Relaxed surfaces of Mg8MoSn7Sb16 (P-4)

Miller indices refer to the conventional cell with roughly a = 9.2 Å, c = 12.8 Å. A slab's termination, or an adsorbate's site, needn't be the most stable one. Unless it was free, the lattice is the bulk crystal's, which may come from another functional.

A (111) slab (16 Mg, 2 Mo, 32 Sb and 14 Sn atoms, net moment 2 μB), relaxed in r2SCAN+rVV10 with the first 25 atoms held:
64
Lattice="13.0425 0 0 6.5212 14.3485 0 0 0 26.7618" pbc="T T F"
Sb 5.017 3.354 11.423
Sb 11.384 3.395 11.487
Sb 8.138 10.59 11.487
Sb 14.642 10.617 11.489
Mg 9.782 1.201 12.199
Mg 3.261 1.292 12.245
Mg 6.521 8.421 12.222
Mg 13.042 8.421 12.222
Sb 14.694 6.248 12.909
Sb 8.161 6.263 12.936
Sb 11.413 13.46 12.931
Sb 17.973 13.448 13.099
Sn 6.54 4.09 13.69
Sn 13.023 4.104 13.663
Sn 9.797 11.271 13.655
Sn 16.288 11.254 13.689
Sb 1.504 1.836 14.398
Sb 8.18 1.912 14.393
Sb 4.905 9.099 14.409
Sb 11.443 9.116 14.431
Sn 3.261 6.928 15.121
Sn 9.782 6.95 15.132
Mo 6.521 14.113 15.126
Sn 13.042 14.113 15.126
Sb 8.112 12.081 15.778
Sb 5.254 2.46 7.682
Sb 11.553 12.086 8.251
Sb 15.112 5.194 8.551
Sb 17.141 12.863 8.683
Sn 3.879 0.257 8.757
Sn 14.344 7.921 8.841
Sb 8.3 4.087 9.199
Sn 13.277 3.199 9.356
Mo 6.841 2.198 9.667
Sb 5.259 7.967 9.653
Sn 16.75 10.249 9.709
Sb 11.597 7.734 9.762
Sn 10.37 10.212 9.845
Sb 8.515 0.065 9.928
Sb 1.471 0.709 10.044
Mg 12.965 12.703 10.712
Mg 6.324 12.799 10.688
Mg 9.975 5.729 10.894
Mg 3.665 5.837 10.866
Sb 4.948 4.828 15.939
Sb 11.448 4.813 15.914
Sb 14.865 12.064 16.04
Mg 13.54 9.581 16.293
Mg 3.25 2.695 16.522
Mg 6.575 9.721 16.638
Mg 9.634 2.789 16.705
Mg 17.456 12.746 17.098
Sb 12.01 1.082 17.158
Sb 5.029 0.589 17.36
Mg 8.833 14.317 17.394
Sb 8.489 7.84 17.468
Mg 13.741 4.86 17.569
Sb 14.963 7.461 17.562
Mg 6.951 5.545 17.843
Sn 7.696 0.949 18.513
Sn 4.683 7.707 18.626
Sb 1.135 2.256 18.688
Sb 17.763 10.478 18.787
Sb 8.362 3.521 19.142

A (101) slab (16 Mg, 2 Mo, 32 Sb and 14 Sn atoms, net moment 2.7 μB), relaxed in r2SCAN+rVV10 with the first 32 atoms held:
64
Lattice="9.2224 0 0 0 15.7609 0 0 0 26.8536" pbc="T T F"
Sb 0.061 15.494 10.93
Sb 4.632 15.49 11.048
Sb 2.303 3.682 11.06
Sb 6.919 3.663 11.087
Sb 4.648 7.637 11.083
Sb 9.206 7.611 11.076
Sb 2.286 11.58 11.067
Sb 6.936 11.555 11.101
Sn 2.33 1.033 12.009
Mg 6.966 0.988 11.957
Mg 0 4.968 12.009
Sn 4.611 4.978 12.016
Sn 2.303 8.919 11.986
Sn 4.611 12.849 12.009
Mg 0 12.89 12.038
Mg 6.936 8.93 12.085
Sb 2.312 0.932 14.828
Sb 6.91 0.975 14.769
Sb 0.017 4.916 14.811
Sb 4.575 4.931 14.833
Sb 2.188 8.959 14.812
Sb 4.59 12.769 14.818
Sb 7.034 8.887 14.912
Sb 9.161 12.658 14.86
Sn 0 2.26 15.741
Mg 4.611 2.27 15.748
Mg 2.287 6.289 15.745
Mg 4.611 10.109 15.718
Mo 0 10.15 15.748
Mg 2.257 14.029 15.727
Sn 6.92 6.192 15.765
Sn 6.893 14.093 15.753
Sb 4.731 2.565 6.788
Sb 7.106 6.307 7.025
Sb 9.121 10.278 6.972
Sb 9.193 2.349 7.685
Sb 2.157 14.509 7.664
Sb 4.492 10.422 7.765
Sb 7.033 14.402 7.821
Sb 2.429 6.373 7.965
Mg 4.584 0.162 8.203
Mg 2.534 3.548 8.216
Mg 4.92 7.682 8.177
Sn 9.202 7.747 8.244
Mg 2.008 11.715 8.189
Sn 6.741 3.789 8.252
Sn 6.983 11.58 8.273
Mo 9.218 15.632 8.289
Sb 0.211 10.281 18.363
Sb 4.463 9.918 18.515
Sb 2.597 13.784 18.507
Sb 4.671 1.956 18.617
Sb 0.084 2.119 18.602
Sb 6.897 6.236 18.591
Sb 2.575 6.289 18.605
Mg 0.088 7.525 18.615
Mg 6.834 11.315 18.618
Sb 6.868 14.11 18.586
Mg 6.924 3.54 18.87
Sn 2.467 3.565 18.858
Mg 0.233 15.075 18.852
Sn 4.779 7.525 20.047
Sn 2.426 11.322 19.966
Sn 4.579 15.167 20.019

A (100) slab (16 Mg, 2 Mo, 32 Sb and 14 Sn atoms, net moment 4 μB), relaxed in r2SCAN+rVV10 with the first 32 atoms held:
64
Lattice="9.2224 0 0 0 12.781 0 0 0 30.7801" pbc="T T F"
Mg 0 0 11.938
Sn 4.611 0.012 11.938
Sb 2.188 4.877 11.876
Mg 4.611 6.34 11.938
Mo 0 6.391 11.938
Sb 2.303 11.183 11.921
Sb 7.034 4.877 11.999
Sb 6.919 11.183 11.954
Sb 0.061 7.904 14.126
Sb 0.017 1.598 14.241
Sb 4.575 1.623 14.25
Mg 2.287 3.257 14.194
Sb 4.632 7.97 14.224
Mg 6.966 9.524 14.225
Sn 2.33 9.591 14.241
Sn 6.92 3.19 14.268
Mg 4.611 0 16.549
Sb 2.286 4.811 16.528
Mg 0 6.441 16.549
Sn 4.611 6.391 16.549
Sb 6.91 11.158 16.512
Sn 0 12.769 16.549
Sb 6.936 4.811 16.57
Sb 2.312 11.158 16.586
Sb 4.648 1.623 18.848
Sn 2.303 3.19 18.83
Sb 9.206 1.598 18.857
Mg 6.936 3.257 18.904
Sb 4.59 7.97 18.874
Mg 2.257 9.524 18.873
Sn 6.893 9.591 18.857
Sb 9.161 7.904 18.972
Sb 6.928 4.602 6.943
Sb 2.245 10.952 6.911
Sb 2.374 4.567 7.148
Sb 6.961 10.926 7.164
Mg 4.532 12.284 7.839
Sn 4.746 5.907 7.852
Mg 9.203 5.917 7.947
Sn 0.097 12.288 7.873
Mg 6.863 3.417 9.534
Mg 2.226 9.716 9.475
Sb 4.67 1.634 9.639
Sb 9.129 1.665 9.629
Sn 2.304 3.173 9.596
Sn 6.87 9.577 9.633
Sb 4.51 8.022 9.651
Sb 9.215 7.996 9.837
Sb 2.18 4.817 21.134
Sb 2.25 11.241 21.118
Sn 4.617 0.003 21.18
Sb 7.004 4.94 21.246
Mo 0.014 6.389 21.161
Sb 6.948 11.191 21.165
Mg 9.18 0.144 21.31
Mg 4.528 6.391 21.255
Mg 6.814 8.904 22.755
Sn 2.498 9.047 22.831
Sn 7.104 2.694 22.93
Mg 2.296 2.706 22.964
Sb 0.114 7.666 23.45
Sb 4.721 1.367 23.644
Sb 4.578 7.64 23.824
Sb 0.021 1.347 23.885

A (110) slab (16 Mg, 2 Mo, 32 Sb and 14 Sn atoms, net moment 2 μB), relaxed in r2SCAN+rVV10 with the first 24 atoms held:
64
Lattice="12.781 0 0 0 13.0425 0 0 0 27.6225" pbc="T T F"
Sb 4.877 4.931 12.054
Sb 7.904 8.025 12.141
Sb 1.623 1.6 12.202
Sb 7.97 1.659 12.18
Sb 11.183 4.881 12.167
Sb 1.598 8.138 12.191
Sb 4.811 11.413 12.209
Sb 11.158 11.391 12.15
Sn 9.591 0.019 13.796
Sn 0.012 3.261 13.811
Mg 6.34 3.261 13.811
Mg 3.257 6.5 13.763
Sn 9.591 6.502 13.826
Mg 6.441 9.782 13.811
Sn 12.769 9.782 13.811
Mg 3.257 0.021 13.859
Sb 1.623 4.921 15.42
Sb 7.97 4.863 15.443
Sb 4.811 8.15 15.413
Sb 1.598 11.426 15.432
Sb 11.183 1.64 15.455
Sb 11.158 8.173 15.472
Sb 7.904 11.539 15.481
Sb 4.877 1.591 15.568
Sn 1.338 1.493 7.96
Sb 11.893 10.017 8.432
Sn 10.248 12.223 8.445
Sb 1.595 4.6 8.607
Sb 1.594 11.407 8.617
Sb 11.293 1.72 8.652
Sb 4.806 1.62 8.771
Sb 7.681 11.196 8.769
Sb 8.208 5.424 9.055
Mg 3.983 5.898 9.124
Sb 5.357 8.479 9.095
Mg 6.451 3.48 10.085
Sn 3.147 3.158 10.536
Mg 9.674 3.224 10.474
Mo 6.4 6.542 10.461
Sn 3.175 9.841 10.512
Mg 0.046 13.009 10.535
Sn 6.357 13.011 10.513
Mg 9.484 9.79 10.551
Mg 0.394 6.126 10.662
Mg 9.609 9.821 16.923
Mg 0.052 6.448 17.141
Sn 6.359 6.54 17.087
Sn 3.208 9.717 17.078
Mo 6.31 12.985 17.093
Mg 12.777 0.072 17.18
Sn 3.108 3.307 17.166
Mg 9.641 3.34 17.166
Mg 3.27 0.184 17.633
Sb 7.835 1.353 18.489
Sb 5.064 11.291 18.715
Sb 4.486 5.227 18.786
Sb 7.782 8.374 18.782
Mg 8.098 11.429 18.758
Sb 10.961 11.617 18.841
Sb 1.471 1.81 18.892
Sb 11.462 4.625 18.899
Sb 1.865 7.967 18.857
Sn 10.187 7.009 19.045
Sn 12.12 9.151 19.052

A (210) slab (24 Mg, 3 Mo, 48 Sb and 21 Sn atoms, net moment 4 μB), relaxed in r2SCAN+rVV10 with the first 40 atoms held:
96
Lattice="12.781 0 0 0 20.622 0 0 0 26.9532" pbc="T T F"
Sb 7.904 13.297 11.337
Sb 1.598 3.109 11.409
Sn 0.012 8.249 11.414
Mg 6.34 8.249 11.414
Sb 1.598 13.388 11.419
Mg 0 18.56 11.414
Sn 6.391 18.56 11.414
Sb 7.904 3.201 11.492
Sn 3.19 1.023 12.423
Mg 9.524 1.083 12.44
Mg 3.257 11.337 12.393
Sb 11.158 16.487 12.41
Sb 11.183 6.192 12.462
Sn 9.591 11.319 12.454
Sb 4.811 16.49 12.473
Sb 4.877 6.109 12.553
Mg 0 4.124 13.477
Mo 6.391 4.124 13.477
Sb 1.623 9.316 13.466
Sb 7.97 9.253 13.469
Mg 6.441 14.435 13.477
Sn 12.769 14.435 13.477
Sb 1.623 19.555 13.487
Sb 7.97 19.618 13.484
Sb 4.877 2.14 14.4
Sb 11.183 2.057 14.492
Sn 3.19 7.226 14.531
Mg 9.524 7.166 14.513
Sb 4.811 12.381 14.48
Sb 11.158 12.384 14.543
Sn 9.591 17.552 14.499
Mg 3.257 17.534 14.56
Sn 0.012 0 15.539
Mg 6.34 0 15.539
Sb 7.904 5.048 15.461
Sb 1.598 5.139 15.544
Mg 0 10.311 15.539
Sn 6.391 10.311 15.539
Sb 1.598 15.483 15.534
Sb 7.904 15.574 15.616
Sb 2.058 2.036 7.257
Sb 7.746 11.835 7.391
Sb 4.292 3.775 8.043
Sb 10.728 14.459 8.048
Sn 9.961 19.331 8.095
Sn 4.776 6.619 8.309
Sb 4.867 14.386 8.324
Sb 11.68 4.854 8.447
Mg 7.821 14.721 8.35
Sn 11.7 17.005 8.457
Mg 2.501 20.232 8.705
Sb 0.997 6.803 9.123
Sb 7.584 7.023 9.114
Sb 1.576 17.561 9.203
Sn 0.015 2.309 9.275
Mg 8.228 9.797 9.344
Mo 6.257 12.425 9.328
Sb 7.933 17.529 9.267
Mg 12.129 12.786 9.797
Mg 5.817 2.44 9.861
Sb 11.235 0.118 10.33
Sn 9.539 5.323 10.35
Sb 10.998 10.207 10.264
Sb 5.033 10.434 10.322
Sb 4.753 20.552 10.336
Mg 3.044 5.214 10.432
Sn 3.207 15.497 10.374
Mg 9.514 15.484 10.541
Mg 3.171 2.939 16.441
Sb 10.925 8.546 16.56
Mg 9.46 13.336 16.553
Sn 3.299 13.476 16.576
Sn 9.682 3.103 16.655
Sb 4.676 8.327 16.688
Sb 11.126 18.449 16.683
Sb 4.815 18.508 16.72
Mg 12.017 15.639 17.043
Mg 5.698 5.694 17.108
Sn 12.595 6.429 17.441
Mg 8.354 18.807 17.502
Sb 1.38 11.633 17.613
Mo 6.319 16.526 17.564
Sb 1.519 1.021 17.7
Sb 8.013 1.032 17.744
Sb 7.508 11.63 17.807
Mg 2.435 9.11 18.304
Sb 5.39 14.238 18.407
Sn 5.395 1.637 18.492
Sn 10.127 10.598 18.483
Mg 1.206 3.759 18.633
Sb 11.86 13.048 18.624
Sb 11.164 4.37 18.738
Sb 4.234 4.131 18.899
Sn 3.614 19.986 18.9
Sb 1.629 6.752 19.596
Sb 7.532 17.062 19.65

A (112) slab (24 Mg, 3 Mo, 48 Sb and 21 Sn atoms, net moment 6 μB), relaxed in r2SCAN+rVV10 with the first 48 atoms held:
96
Lattice="13.0425 0 0 0 18.2609 0 0 0 28.1608" pbc="T T F"
Mg 9.734 2.023 11.647
Sb 5.017 18 11.618
Mg 3.308 1.993 11.677
Sb 4.881 4.324 11.715
Sb 11.391 4.295 11.709
Sn 3.261 6.625 11.715
Sn 9.782 6.608 11.697
Sb 4.921 8.902 11.739
Sb 11.426 8.892 11.713
Sn 3.276 11.192 11.689
Sn 9.767 11.165 11.716
Sb 4.892 13.497 11.699
Mg 9.782 15.712 11.67
Mg 3.261 15.783 11.742
Sb 11.384 18.018 11.692
Sb 11.452 13.433 11.854
Sb 1.652 2.009 13.949
Sb 8.161 2.015 13.978
Mg 0 4.288 13.988
Mg 6.521 4.288 13.988
Sb 1.6 6.603 13.991
Sb 8.138 6.578 13.981
Mg 0.021 8.931 13.999
Sb 8.15 11.128 14.021
Sb 1.591 11.285 13.959
Mo 0 13.418 13.988
Sn 6.521 13.418 13.988
Sb 1.504 15.614 13.956
Sb 8.18 15.688 13.976
Sn 6.54 17.976 14.002
Sn 13.023 17.998 13.981
Mg 6.5 8.862 14.066
Mg 3.261 11.054 16.234
Sb 11.539 13.342 16.183
Mg 3.213 15.626 16.211
Mg 9.83 15.596 16.241
Sn 3.261 1.95 16.261
Sn 9.782 1.968 16.279
Sb 4.905 4.235 16.277
Sb 11.443 4.244 16.303
Sn 3.246 6.507 16.28
Sn 9.797 6.535 16.253
Sb 11.413 8.84 16.263
Mg 9.782 11.125 16.307
Sb 4.863 13.36 16.257
Sb 4.87 17.898 16.273
Sb 11.402 17.928 16.28
Sb 4.931 8.775 16.419
Sb 3.889 17.658 8.076
Sb 2.176 1.889 9.018
Sb 8.647 11.12 9.149
Sb 2.127 11.163 9.139
Sb 8.431 6.537 9.203
Sb 1.934 15.842 9.188
Sb 7.944 1.76 9.298
Sb 1.852 6.558 9.281
Mo 6.277 17.918 9.338
Sb 7.776 15.903 9.619
Mg 7.055 8.947 9.906
Mg 0.518 8.994 9.89
Mg 6.985 13.164 9.877
Sn 6.99 4.267 9.953
Mg 0.646 13.227 10.112
Sn 0.669 18.096 10.1
Sn 0.721 4.179 10.259
Sb 7.919 6.499 18.389
Sb 1.549 15.667 18.449
Sb 8.105 15.688 18.418
Sb 1.657 10.946 18.541
Sb 1.613 1.862 18.559
Sb 1.579 6.455 18.642
Mo 6.533 8.799 18.555
Sb 8.169 10.937 18.624
Sn 0.063 13.265 18.587
Sn 6.564 13.311 18.554
Mg 6.516 17.999 18.613
Sb 8.336 1.906 18.674
Mg 6.492 4.049 18.659
Mg 12.95 4.13 18.653
Sn 12.892 8.748 18.691
Mg 12.892 17.913 18.71
Sn 10.828 2.254 20.01
Mg 4.022 6.386 20.073
Mg 9.106 8.291 20.137
Sn 10.312 15.841 20.112
Sn 3.845 1.951 20.24
Mg 3.948 10.976 20.153
Sn 3.696 15.605 20.166
Mg 10.434 11.278 20.355
Sb 5.488 8.694 20.913
Sb 5.162 13.392 21.017
Sb 11.737 13.626 21.047
Sb 5.039 17.842 21.116
Sb 5.197 4.083 21.205
Sb 11.587 8.857 21.17
Sb 11.504 18.076 21.214

A (102) slab (16 Mg, 2 Mo, 32 Sb and 14 Sn atoms, net moment 2.4 μB), relaxed in r2SCAN+rVV10 with the first 32 atoms held:
64
Lattice="9.2224 0 0 0 22.4403 0 0 0 23.8757" pbc="T T F"
Sb 6.91 2.595 9.936
Mg 2.257 22.164 9.938
Sb 2.312 2.535 9.978
Sn 2.303 11.012 9.96
Sb 2.286 13.827 9.981
Sb 6.936 13.793 10.005
Sn 6.893 22.215 9.984
Mg 6.936 10.99 10.057
Sb 0.061 17.563 11.156
Sn 0 3.482 11.281
Mg 4.611 3.489 11.291
Sb 0.017 6.297 11.29
Sb 4.575 6.303 11.316
Mg 0 14.738 11.333
Sn 4.611 14.709 11.291
Sb 4.632 17.52 11.266
Mg 6.966 18.404 12.543
Sn 6.92 7.182 12.614
Mg 2.287 7.28 12.628
Sb 2.188 10.107 12.638
Sn 2.33 18.43 12.607
Sb 2.303 21.243 12.595
Sb 6.919 21.216 12.614
Sb 7.034 10.007 12.708
Sb 4.648 2.524 13.935
Sb 9.206 2.502 13.919
Mo 0 10.919 13.918
Mg 4.611 10.89 13.876
Sb 9.161 13.58 13.916
Sb 4.59 13.698 13.914
Mg 0 22.139 13.918
Sn 4.611 22.147 13.928
Sb 6.848 6.757 6.923
Sb 2.505 6.548 7.227
Sb 1.934 18.056 7.16
Mg 7.605 4.265 7.802
Sn 8.163 15.237 7.825
Sn 1.331 4.187 7.886
Sb 6.953 17.818 8.111
Sb 4.649 21.82 8.354
Mg 9.164 7.168 8.515
Sb 4.632 10.244 8.548
Sb 9.144 21.291 8.503
Sn 4.791 7.407 8.711
Mo 0.043 18.729 8.731
Mg 4.328 19.114 8.725
Sb 9.209 9.965 8.834
Mg 2.272 16.559 9.486
Mg 6.92 3.706 14.841
Mg 2.229 14.714 14.75
Sb 2.035 5.85 15.13
Sb 7.029 17.504 15.247
Sb 2.459 17.391 15.267
Sb 6.734 6.448 15.399
Sn 2.311 2.97 15.614
Sn 6.904 14.484 15.588
Mg 0.003 7.707 15.693
Sn 4.124 7.464 15.846
Sn 0.177 18.882 15.875
Mg 4.695 18.965 15.926
Sb 0.864 10.255 16.349
Sb 3.719 10.088 16.528
Sb 0.989 21.421 16.637
Sb 3.836 21.504 16.661
